Relaxed surfaces of SrHf4N6 (Cmcm)

Miller indices refer to the conventional cell with roughly a = 3.2 Å, b = 10.7 Å, c = 16.9 Å. A slab's termination, or an adsorbate's site, needn't be the most stable one. Unless it was free, the lattice is the bulk crystal's, which may come from another functional.

A (023) slab (24 Hf, 36 N and 6 Sr atoms), relaxed in r2SCAN+rVV10 with the first 25 atoms held:
66
Lattice="3.1969 0 0 1.5985 23.1385 0 0 0 27.7572" pbc="T T F"
Sr 1.598 20.296 11.749
N 3.197 14.706 11.952
Sr 1.598 9.116 12.156
Hf 3.197 0.372 12.415
N 3.197 6.978 12.353
N 1.598 2.071 12.75
Hf 3.197 12.276 12.766
N 1.598 17.391 12.851
Hf 3.197 3.439 13.408
N 3.197 10.428 13.531
Hf 1.598 15.105 13.508
N 1.598 4.975 13.879
N 1.598 13.088 13.882
N 3.197 20 13.875
Hf 3.197 17.983 14.249
N 1.598 22.66 14.226
Hf 3.197 6.51 14.35
N 3.197 15.697 14.906
N 1.598 7.879 15.007
Hf 1.598 20.812 14.991
Hf 3.197 9.577 15.342
N 3.197 2.972 15.404
Sr 1.598 0.834 15.601
N 1.598 18.382 15.805
Sr 3.197 12.792 16.009
N 1.598 18.818 7.764
Sr 3.197 16.884 7.951
Hf 3.197 19.887 8.546
Hf 1.598 8.595 8.555
N 3.197 9.851 8.752
N 1.598 21.634 8.981
N 3.197 13.603 9.172
Hf 3.197 22.892 9.573
Hf 3.197 11.682 9.708
N 1.598 7.302 9.932
N 1.598 16.364 9.923
N 3.197 1.426 10.027
Hf 1.598 14.4 10.338
N 3.197 18.965 10.347
Hf 1.598 2.748 10.708
N 1.598 11.815 11.043
N 3.197 4.215 11.109
Hf 3.197 17.177 11.186
Hf 1.598 5.952 11.419
N 3.197 22.457 11.513
N 1.598 10.644 16.181
Hf 1.598 4.03 16.408
N 3.197 5.815 16.585
Hf 1.598 16.031 16.618
N 3.197 21.029 16.617
Hf 1.598 7.229 17.059
N 1.598 14.126 17.308
Hf 3.197 18.905 17.426
N 3.197 0.58 17.609
N 3.197 8.583 17.687
N 3.197 16.758 17.784
N 1.598 3.17 18.172
Hf 1.598 10.292 18.167
Hf 1.598 21.529 18.356
N 1.598 19.4 18.632
Hf 1.598 1.123 18.709
N 3.197 11.526 18.721
Hf 1.598 13.394 19.166
N 3.197 22.318 19.428
Sr 1.598 16.539 19.769
N 3.197 14.461 19.908

A (134) slab (40 Hf, 60 N and 10 Sr atoms), relaxed in r2SCAN+rVV10:
110
Lattice="7.166 0 0 1.3913 19.2479 0 0 0 26.7729" pbc="T T F"
N 6.409 1.458 8.009
Hf 2.639 6.457 8.033
Sr 4.179 2.616 8.061
Hf 7.304 18.835 8.369
N 0.759 6.965 8.489
N 5.735 11.947 8.785
N 3.808 7.637 9.094
Hf 5.967 7.689 9.13
N 2.975 13.458 9.139
Hf 5.046 13.737 9.152
N 8.388 17.347 9.156
N 2.124 2.027 9.347
N 2.691 4.969 9.305
N 7.075 14.748 9.417
Hf 2.074 15.254 9.457
N 4.226 16.014 9.621
Hf 7.286 2.225 9.689
Sr 3.431 18.659 9.848
N 5.961 18.878 9.824
Hf 6.215 16.565 9.868
Sr 1.886 9.386 9.977
N 6.564 9.183 10.146
Hf 0.781 5.591 10.157
N 4.974 2.879 10.433
N 5.894 6.072 10.54
Hf 5.854 11.116 10.55
Hf 2.897 3.241 10.768
N 3.753 10.741 10.909
Hf 2.835 12.577 11.022
Hf 3.736 6.624 11.086
N 7.072 0.875 11.186
N 7.923 12.024 11.186
N 0.677 3.758 11.29
N 5.036 13.368 11.269
Hf 4.979 0.949 11.465
N 1.657 6.673 11.536
Hf 7.138 14.074 11.485
N 2.072 14.852 11.513
N 6.253 16.069 11.765
Hf 4.116 15.719 11.873
Hf 5.776 4.342 11.961
N 3.637 17.686 12.148
Sr 8.342 17.614 12.235
N 4.268 8.012 12.35
N 2.855 1.731 12.379
Sr 6.769 8.088 12.413
N 3.691 4.726 12.47
Hf 0.724 2.015 12.815
Hf 3.737 9.952 12.796
N 1.657 9.553 12.994
N 5.805 10.812 13.168
Hf 7.953 11.428 13.216
N 6.29 19.01 13.204
Hf 1.558 5.447 13.274
N 5.775 2.587 13.386
N 2.887 12.211 13.386
Hf 4.216 18.975 13.499
N 6.651 5.412 13.569
Hf 4.987 12.994 13.557
N 7.136 13.611 13.604
N 4.117 14.869 13.779
Hf 3.659 3.159 13.957
Hf 2.038 14.47 13.977
N 0.693 0.448 14.302
N 1.529 3.443 14.394
Sr 6.172 16.334 14.36
N 1.507 16.41 14.423
Sr 4.599 6.809 14.538
N 2.138 6.736 14.625
Hf 5.774 0.832 14.812
Hf 1.659 8.703 14.9
N 6.687 8.353 15.008
N 4.117 17.749 15.237
Hf 6.57 4.225 15.308
N 3.702 9.57 15.26
Hf 5.802 10.348 15.288
N 3.706 1.417 15.482
N 7.904 11.054 15.504
N 4.478 4.299 15.586
N 5.018 12.398 15.587
Hf 2.039 17.798 15.687
Hf 2.939 11.845 15.751
N 2.021 13.681 15.864
Hf 1.486 1.933 16.005
Hf 7.086 13.306 16.223
N 7.047 18.35 16.233
N 6.576 2.295 16.34
N 6.377 15.239 16.626
Hf 4.994 18.831 16.616
Sr 3.889 15.036 16.796
N 6.979 5.544 16.949
Sr 2.344 5.763 16.925
Hf 6.726 7.857 16.904
Hf 4.264 2.949 17.084
N 1.549 8.408 17.152
Hf 3.701 9.168 17.316
N 2.259 3.148 17.426
N 5.865 9.674 17.356
N 1.693 0.206 17.468
N 4.552 7.075 17.617
Hf 7.895 10.685 17.621
N 2.8 10.964 17.634
Hf 6.974 16.733 17.642
N 1.966 16.785 17.679
N 7.206 12.475 17.988
N 5.016 17.457 18.284
Hf 5.637 5.587 18.404
Sr 0.205 2.558 18.712
Hf 3.136 17.965 18.739
N 5.141 3.716 18.764

A (012) slab (32 Hf, 48 N and 8 Sr atoms), relaxed in r2SCAN+rVV10:
88
Lattice="3.1969 0 0 0 27.0902 0 0 0 29.6125" pbc="T T F"
N 1.598 17.673 7.845
N 0 20.589 7.861
N 0 24.462 8.35
Hf 0 18.79 8.594
Sr 1.598 22.299 8.583
Hf 1.598 15.947 8.857
Hf 1.598 25.494 9.01
N 0 0.293 9.215
Hf 1.598 1.549 9.599
N 1.598 13.979 9.649
N 0 3.354 9.799
N 0 16.55 10.043
Hf 1.598 4.667 10.297
N 0 6.281 10.539
N 1.598 19.305 10.477
Sr 1.598 11.383 10.667
Hf 1.598 7.819 10.949
N 0 22.2 10.976
N 1.598 24.899 10.958
Hf 0 14.389 11.068
N 0 9.181 11.199
N 1.598 1.43 11.601
Hf 1.598 17.353 11.594
Hf 0 20.266 11.579
Hf 1.598 23.177 11.94
N 0 12.516 12.019
Sr 0 26.353 12.082
N 1.598 15.373 12.19
N 1.598 4.343 12.346
Hf 0 2.568 12.353
N 0 18.084 12.792
Hf 0 5.809 12.949
N 1.598 7.422 12.995
N 1.598 20.864 13.187
Hf 0 9.016 13.413
N 0 23.68 13.665
Hf 0 12.097 13.912
N 1.598 10.445 13.977
N 0 2.03 14.215
Sr 0 15.475 14.192
N 1.598 26.424 14.235
Hf 1.598 18.738 14.4
Hf 0 21.589 14.62
N 1.598 13.309 14.691
N 0 5.656 14.922
Hf 1.598 24.467 14.993
Hf 0 0.228 15.212
Sr 1.598 3.491 15.42
N 1.598 16.936 15.398
N 0 19.632 15.378
N 0 8.521 15.636
Hf 1.598 6.869 15.7
N 1.598 22.376 15.948
Hf 1.598 9.95 16.199
N 0 25.192 16.426
N 0 11.544 16.617
Hf 1.598 13.157 16.664
N 1.598 0.882 16.82
N 0 14.623 17.267
Hf 1.598 16.398 17.26
N 0 3.592 17.422
Sr 1.598 19.703 17.531
N 1.598 6.449 17.594
Hf 0 22.878 17.673
Hf 0 1.613 18.018
N 0 17.535 18.012
Hf 1.598 25.789 18.034
N 1.598 9.784 18.414
Hf 1.598 4.576 18.544
N 1.598 23.855 18.636
Hf 0 11.147 18.664
N 0 21.157 18.655
Sr 0 7.583 18.946
N 1.598 12.685 19.073
N 0 26.75 19.136
Hf 0 14.298 19.315
N 1.598 2.415 19.569
N 1.598 15.611 19.813
N 0 4.987 19.963
Hf 0 17.417 20.013
N 1.598 18.672 20.397
Hf 0 20.562 20.602
Hf 0 3.018 20.756
Hf 1.598 0.175 21.019
Sr 0 23.757 21.029
N 1.598 21.594 21.262
N 0 1.292 21.768
N 1.598 25.466 21.751

A (135) slab (48 Hf, 72 N and 12 Sr atoms), relaxed in r2SCAN+rVV10 with the first 53 atoms held:
132
Lattice="7.166 0 0 3.5306 20.525 0 0 0 27.953" pbc="T T F"
N 6.304 14.896 11.702
N 8.443 19.015 11.712
Hf 4.217 14.589 11.818
N 5.775 1.326 12.039
Hf 1.557 4.171 12.038
Hf 6.357 19.007 12.04
Hf 3.697 8.588 12.26
N 6.637 4.163 12.366
N 1.61 8.281 12.376
Sr 8.365 16.439 12.435
N 3.68 16.391 12.503
N 5.818 9.541 12.64
Hf 3.664 1.822 12.698
Hf 7.943 10.116 12.757
N 4.236 19.681 12.814
N 2.887 10.901 13.008
N 1.539 2.122 13.202
Hf 4.998 11.687 13.258
Hf 9.277 19.981 13.318
N 7.123 12.262 13.375
N 2.094 5.412 13.512
Sr 4.576 5.364 13.58
N 4.164 13.522 13.64
N 6.304 17.64 13.649
Hf 9.244 13.215 13.756
Hf 6.584 2.796 13.976
Hf 4.217 17.632 13.977
N 7.166 20.476 13.976
Hf 1.557 7.213 14.197
N 4.498 2.788 14.304
N 6.637 6.906 14.313
N 8.707 15.016 14.441
Sr 6.225 15.064 14.373
Hf 1.525 0.447 14.635
N 3.678 8.166 14.578
Hf 5.803 8.741 14.695
N 9.262 18.306 14.751
N 7.914 9.527 14.945
N 6.566 0.747 15.139
Hf 2.859 10.312 15.196
N 4.984 10.887 15.313
Hf 7.137 18.606 15.255
N 7.121 4.037 15.45
Sr 2.437 3.989 15.518
N 9.191 12.147 15.577
N 4.164 16.265 15.587
Hf 7.105 11.84 15.693
Hf 4.445 1.421 15.913
Hf 9.244 16.257 15.915
N 5.027 19.102 15.914
Hf 6.584 5.839 16.135
N 2.358 1.413 16.241
N 4.498 5.532 16.251
Sr 3.841 9.834 7.598
N 8.669 9.89 7.654
Hf 5.762 6.812 8.301
N 3.88 7.044 8.449
N 2.708 4.024 8.461
N 5.854 11.082 8.508
Hf 7.958 11.455 8.532
N 2.903 12.332 8.893
Hf 0.854 4.418 9.01
Hf 5.036 12.919 9.097
N 7.15 13.563 9.237
N 4.926 1.889 9.282
N 5.851 5.066 9.367
N 6.451 8.173 9.539
Hf 9.296 14.389 9.494
Hf 3.011 2.354 9.579
Sr 1.779 8.241 9.564
N 4.252 14.9 9.598
N 8.431 16.163 9.715
Hf 3.625 5.535 9.921
Hf 6.398 15.893 9.897
N 10.544 20.24 9.897
N 0.773 2.765 10.191
Hf 5.122 0.114 10.308
Hf 5.83 9.943 10.27
Sr 3.408 17.783 10.266
N 1.561 5.613 10.431
N 3.774 9.665 10.407
N 5.903 17.707 10.56
Hf 5.796 3.198 10.661
N 7.951 10.896 10.676
Hf 2.914 11.455 10.833
N 2.868 0.548 10.964
N 5.026 12.27 11.086
Hf 0.774 0.786 11.261
N 3.655 3.519 11.261
Hf 7.158 13.082 11.357
N 4.181 6.808 11.535
N 9.254 13.656 11.49
Sr 6.701 6.732 11.603
Sr 4.007 13.64 16.332
N 6.506 13.631 16.367
N 1.539 6.796 16.49
Hf 3.635 7.342 16.582
Hf 10.095 19.716 16.579
N 7.176 16.916 16.765
N 5.768 8.176 16.882
N 7.965 19.834 17.022
Hf 7.89 8.965 17.128
N 2.851 9.54 17.3
Hf 5.019 17.285 17.282
N 4.891 2.667 17.42
N 7.038 10.794 17.542
Sr 7.376 2.696 17.685
Hf 4.992 10.457 17.707
N 9.152 14.859 17.651
Hf 5.673 20.376 17.656
Hf 7.05 14.796 17.811
Hf 4.386 4.509 18.044
N 10.049 17.589 17.956
N 0.261 0.158 18.057
N 2.358 4.255 18.236
Hf 7.879 18.263 18.239
N 6.545 5.507 18.362
N 4.368 12.278 18.429
Hf 1.506 6.03 18.466
N 4.886 15.39 18.524
Sr 9.005 12.141 18.556
N 3.651 6.854 18.728
N 6.001 18.55 18.72
Hf 5.746 7.468 18.841
Hf 2.965 15.882 18.984
N 7.882 8.105 19.087
Hf 2.857 8.954 19.427
N 4.959 9.335 19.447
N 6.941 13.571 19.469
Hf 5.039 13.595 19.676
N 2.146 10.5 20.35
Sr 7.009 10.265 20.507
